Relaxed structures: P63/mmc TaS2(0001) on I41/amd MoB(001)

12 cells of TaS2(0001) on 12 of MoB(001), with [1-210] along [3-10]; the film is strained by +4.3% and −2.6% in the plane and −0.6% along its normal. The learned potential PET-MAD placed the film on the substrate, for up to three pairs of terminations. DFT then relaxed up to 6 Å on each side of the interface, with the rest of the substrate held and the rest of the film rigid, and the same atoms of each slab alone.

The interface (72 B, 72 Mo, 48 S and 24 Ta atoms), relaxed in r2SCAN+rVV10:
216
Lattice="3.115 9.3451 0 -12.4602 0 0 0 0 35.84" pbc="T T F"
B -10.902 0.004 6.71
B -7.787 0.004 6.71
B -4.672 0.004 6.71
B -1.557 0.004 6.71
B -10.902 3.119 6.71
B -7.787 3.119 6.71
B -4.672 3.119 6.71
B -1.557 3.119 6.71
B -7.787 6.234 6.71
B -4.672 6.234 6.71
B -1.557 6.234 6.71
B 1.558 6.234 6.71
Mo -9.345 1.559 7.039
Mo -6.23 1.559 7.039
Mo -3.115 1.559 7.039
Mo 0 1.559 7.039
Mo -9.345 4.674 7.039
Mo -6.231 4.674 7.039
Mo -3.116 4.674 7.039
Mo 0 4.674 7.039
Mo -9.345 7.789 7.039
Mo -6.231 7.789 7.039
Mo -3.116 7.789 7.039
Mo 0 7.789 7.039
Mo -10.903 0 8.94
Mo -7.788 0 8.94
Mo -4.673 0 8.94
Mo -1.558 0 8.94
Mo -10.903 3.115 8.94
Mo -7.788 3.115 8.94
Mo -4.673 3.115 8.94
Mo -1.558 3.115 8.94
Mo -7.788 6.23 8.94
Mo -4.673 6.23 8.94
Mo -1.558 6.23 8.94
Mo 1.557 6.23 8.94
B -9.347 1.557 9.572
B -6.232 1.557 9.572
B -3.117 1.557 9.572
B -0.002 1.557 9.572
B -9.347 4.672 9.572
B -6.232 4.672 9.572
B -3.117 4.672 9.572
B -0.002 4.672 9.572
B -9.347 7.787 9.572
B -6.232 7.787 9.572
B -3.117 7.787 9.572
B -0.002 7.787 9.572
B -10.904 1.558 10.643
B -7.789 1.558 10.643
B -4.674 1.558 10.643
B -1.559 1.558 10.643
B -7.789 4.673 10.643
B -4.674 4.673 10.643
B -1.559 4.673 10.643
B 1.556 4.673 10.643
B -7.789 7.788 10.643
B -4.674 7.788 10.643
B -1.559 7.788 10.643
B 1.556 7.788 10.643
Mo -9.346 0.002 11.343
Mo -6.231 0.002 11.343
Mo -3.116 0.002 11.343
Mo -0.001 0.002 11.343
Mo -9.346 3.117 11.343
Mo -6.231 3.117 11.343
Mo -3.116 3.117 11.343
Mo -0.001 3.117 11.343
Mo -9.346 6.232 11.343
Mo -6.231 6.232 11.343
Mo -3.116 6.232 11.343
Mo -0.001 6.232 11.343
Mo -10.901 1.56 13.107
Mo -7.791 1.558 13.108
Mo -4.676 1.558 13.106
Mo -1.559 1.56 13.104
Mo -7.796 4.679 13.11
Mo -4.665 4.677 13.111
Mo -1.549 4.693 13.136
Mo 1.552 4.694 13.137
Mo -7.799 7.786 13.111
Mo -4.668 7.785 13.109
Mo -1.553 7.769 13.133
Mo 1.548 7.769 13.136
B -6.23 0.002 13.827
B -3.123 0.001 13.822
B -0.008 0 13.816
B -9.352 3.117 13.833
B -6.239 3.118 13.819
B -3.108 3.118 13.815
B 0.007 3.118 13.824
B -6.231 6.232 13.819
B -6.228 9.343 13.823
B -9.367 6.227 13.862
B -3.096 6.236 13.858
B 0.002 6.232 13.905
B -9.345 1.554 14.876
B -6.237 1.56 14.873
B -3.121 1.565 14.867
B 0.002 1.551 14.867
B -9.352 4.67 14.899
B -6.229 4.674 14.871
B -3.105 4.679 14.886
B 0.003 4.673 14.917
B -9.356 7.783 14.885
B -6.236 7.787 14.872
B -3.112 7.793 14.891
B -0.001 7.792 14.914
Mo -10.908 0 15.517
Mo -4.676 0.003 15.536
Mo -1.571 0.007 15.52
Mo -10.905 3.112 15.546
Mo -7.795 3.118 15.532
Mo -4.674 3.118 15.509
Mo -1.543 3.109 15.52
Mo -7.793 6.221 15.521
Mo -4.67 6.245 15.519
Mo -4.67 9.343 15.531
Mo -1.548 6.243 15.631
Mo 1.55 6.227 15.643
Mo -3.085 4.689 17.362
Mo -9.379 7.77 17.398
Mo -9.364 1.509 17.515
Mo -0.033 1.464 17.475
Mo -6.222 1.6 17.517
Mo -3.105 1.649 17.455
Mo -9.251 4.62 17.521
Mo 0.068 4.593 17.525
Mo -6.14 4.686 17.452
Mo -6.321 7.752 17.465
Mo -3.202 7.833 17.513
Mo -0.079 7.875 17.526
B -1.528 3.121 17.733
B -4.642 3.15 17.699
B -7.794 6.201 17.718
B -4.67 6.25 17.735
B -7.821 9.31 17.71
B 1.513 9.337 17.72
B -7.817 0.007 17.762
B -4.702 0.059 17.766
B -10.879 3.057 17.789
B -7.759 3.104 17.76
B -1.581 6.21 18.142
B 1.559 6.238 18.163
S -7.167 7.486 19.943
S -0.303 0.615 19.969
S -9.421 1.286 20.01
S -6.138 1.856 20.018
S -2.838 2.579 19.977
S -8.56 4.371 20.024
S -5.213 4.956 19.963
S -3.849 8.123 20.016
S 0.571 3.712 20.065
S -1.738 5.846 20.076
S 1.706 6.591 20.07
S -0.535 8.794 20.061
Ta -9.175 7.994 21.413
Ta -6.97 5.598 21.549
Ta -5.832 8.748 21.548
Ta -5.59 0.07 21.602
Ta -2.247 0.858 21.582
Ta -11.319 1.791 21.573
Ta -7.99 2.516 21.58
Ta -4.661 3.168 21.559
Ta -1.362 3.941 21.576
Ta -3.668 6.247 21.561
Ta -10.321 4.802 21.675
Ta -0.186 7.054 21.678
S -0.3 0.415 23.024
S -7.355 7.484 23.014
S -9.438 1.216 23.077
S -6.115 1.913 23.089
S -2.782 2.661 23.106
S 0.569 3.56 23.128
S -8.409 4.344 23.128
S -5.131 5.026 23.085
S -1.761 5.8 23.096
S 1.811 6.731 23.072
S -3.988 8.14 23.068
S -0.599 8.916 23.134
S -7.606 0.739 26.016
S -4.232 1.518 26.016
S -0.857 2.297 26.016
S -9.943 3.075 26.016
S -6.568 3.854 26.016
S -3.193 4.633 26.016
S 0.181 5.412 26.016
S -8.904 6.19 26.016
S -5.53 6.969 26.016
S -2.155 7.748 26.016
S 1.22 8.527 26.016
S -7.866 9.306 26.016
Ta -5.712 0.244 27.551
Ta -2.337 1.023 27.551
Ta -11.422 1.802 27.551
Ta -8.048 2.58 27.551
Ta -4.673 3.359 27.551
Ta -1.298 4.138 27.551
Ta -10.384 4.917 27.551
Ta -7.009 5.695 27.551
Ta -3.635 6.474 27.551
Ta -0.26 7.253 27.551
Ta -9.346 8.032 27.551
Ta -5.971 8.81 27.551
S -7.608 0.737 29.102
S -4.233 1.516 29.102
S -0.859 2.295 29.102
S -9.944 3.073 29.102
S -6.57 3.852 29.102
S -3.195 4.631 29.102
S 0.18 5.41 29.102
S -8.906 6.188 29.102
S -5.531 6.967 29.102
S -2.157 7.746 29.102
S 1.218 8.525 29.102
S -7.868 9.303 29.102

The strained slab of P63/mmc TaS2(0001) alone (48 S and 24 Ta atoms), relaxed in r2SCAN+rVV10:
72
Lattice="3.115 9.3451 0 -12.4602 0 0 0 0 22.4" pbc="T T F"
S -0.395 0.346 6.631
S -9.48 1.124 6.631
S -6.106 1.904 6.631
S -2.731 2.682 6.631
S 0.643 3.461 6.631
S -8.442 4.24 6.631
S -5.068 5.018 6.631
S -1.693 5.797 6.631
S 1.682 6.576 6.631
S -7.404 7.355 6.631
S -4.029 8.133 6.631
S -0.655 8.912 6.631
Ta -5.662 0.055 8.179
Ta -2.287 0.834 8.179
Ta -11.372 1.613 8.179
Ta -7.998 2.392 8.179
Ta -4.623 3.171 8.179
Ta -1.248 3.95 8.179
Ta -10.334 4.728 8.179
Ta -6.96 5.507 8.179
Ta -3.585 6.286 8.179
Ta -0.21 7.064 8.179
Ta -9.296 7.843 8.179
Ta -5.921 8.622 8.179
S -0.398 0.343 9.717
S -9.484 1.121 9.718
S -6.109 1.9 9.717
S -2.734 2.679 9.717
S 0.64 3.458 9.717
S -8.445 4.237 9.717
S -5.071 5.015 9.717
S -1.696 5.794 9.717
S 1.678 6.573 9.717
S -7.407 7.352 9.717
S -4.032 8.13 9.717
S -0.658 8.909 9.717
S -7.619 0.751 12.666
S -4.244 1.53 12.666
S -0.869 2.308 12.666
S -9.955 3.087 12.666
S -6.58 3.866 12.666
S -3.205 4.645 12.666
S 0.169 5.423 12.666
S -8.916 6.202 12.666
S -5.542 6.981 12.666
S -2.167 7.76 12.666
S 1.207 8.539 12.666
S -7.878 9.317 12.666
Ta -5.724 0.256 14.201
Ta -2.349 1.034 14.201
Ta -11.435 1.813 14.201
Ta -8.06 2.592 14.201
Ta -4.685 3.371 14.201
Ta -1.311 4.149 14.201
Ta -10.396 4.928 14.201
Ta -7.022 5.707 14.201
Ta -3.647 6.486 14.201
Ta -0.272 7.265 14.201
Ta -9.358 8.043 14.201
Ta -5.983 8.822 14.201
S -7.62 0.749 15.752
S -4.246 1.528 15.752
S -0.871 2.306 15.752
S -9.957 3.085 15.752
S -6.582 3.864 15.752
S -3.207 4.643 15.752
S 0.167 5.421 15.752
S -8.918 6.2 15.752
S -5.543 6.979 15.752
S -2.169 7.758 15.752
S 1.206 8.536 15.752
S -7.88 9.315 15.752
